Relaxed crystal structures

ZnZr6N4 (Cmcm), relaxed in r2SCAN:
{"group": "Cmcm", "cell": {"a": 3.319, "b": 11.044, "c": 17.141}, "sites": [["Zn", "4c", 0, 0.1588, 0.25], ["Zr", "4a", 0, 0, 0], ["Zr", "4c", 0, 0.8509, 0.25], ["Zr", "8f", 0, 0.2774, 0.0799], ["Zr", "8f", 0, 0.4631, 0.6497], ["N", "8f", 0, 0.0937, 0.6206], ["N", "8f", 0, 0.3617, 0.539]]}

Zr16B (P-3m1), no spin, relaxed in r2SCAN:
{"group": "P-3m1", "cell": {"a": 6.54, "c": 10.45}, "sites": [["B", "1a", 0, 0, 0], ["Zr", "6i", 0.1678, 0.8322, 0.1303], ["Zr", "2d", "1/3", "2/3", 0.866], ["Zr", "6i", 0.1665, 0.8335, 0.6232], ["Zr", "2d", "1/3", "2/3", 0.3775]]}

ZnZr6N4 (Cmcm), relaxed in revTPSS:
{"group": "Cmcm", "cell": {"a": 3.311, "b": 11.015, "c": 17.097}, "sites": [["Zn", "4c", 0, 0.158, 0.25], ["Zr", "4a", 0, 0, 0], ["Zr", "4c", 0, 0.8498, 0.25], ["Zr", "8f", 0, 0.2767, 0.0798], ["Zr", "8f", 0, 0.4635, 0.65], ["N", "8f", 0, 0.0941, 0.6212], ["N", "8f", 0, 0.3619, 0.5392]]}
